Relaxed surfaces of CdZn7Se8 (F-43m)

Miller indices refer to the conventional cell with roughly a = 11.6 Å. A slab's termination, or an adsorbate's site, needn't be the most stable one. Unless it was free, the lattice is the bulk crystal's, which may come from another functional.

A (110) slab (3 Cd, 24 Se and 21 Zn atoms), relaxed in r2SCAN with the first 16 atoms held:
48
Lattice="8.0976 0 0 0 11.4517 0 0 0 24.5965" pbc="T T F"
Se 4.049 7.224 11.239
Se 4.049 1.432 11.332
Zn 2.03 2.863 11.327
Zn 6.067 2.863 11.327
Se 0 7.158 11.334
Zn 2.018 8.589 11.339
Zn 6.079 8.589 11.339
Se 0 1.498 11.428
Zn 4.049 0 13.358
Se 1.93 4.228 13.358
Se 6.168 4.228 13.358
Zn 0 5.734 13.358
Cd 4.049 5.726 13.358
Se 2.023 10.019 13.358
Se 6.074 10.019 13.358
Zn 0 11.443 13.358
Se 0 1.6 6.951
Se 4.049 7.006 7.127
Se 4.049 1.388 7.223
Se 0 7.053 7.206
Zn 2.031 2.562 7.76
Zn 6.066 2.562 7.76
Zn 2.052 8.138 7.795
Zn 6.046 8.138 7.795
Cd 0 0.126 9.131
Zn 4.049 5.769 9.224
Zn 4.049 0.041 9.257
Zn 0 5.765 9.27
Se 2.097 9.991 9.315
Se 6.001 9.991 9.315
Se 2.028 4.345 9.369
Se 6.07 4.345 9.369
Se 0 1.5 15.301
Se 0 7.216 15.333
Se 4.049 1.444 15.358
Zn 2.022 2.888 15.436
Zn 6.075 2.888 15.436
Se 4.049 7.264 15.475
Zn 2.021 8.659 15.47
Zn 6.077 8.659 15.47
Zn 0 5.343 16.84
Zn 4.049 5.342 16.897
Zn 4.049 11.048 16.894
Cd 0 11.089 17.067
Se 2.018 4.22 17.473
Se 6.079 4.22 17.473
Se 2.144 9.826 17.605
Se 5.953 9.826 17.605
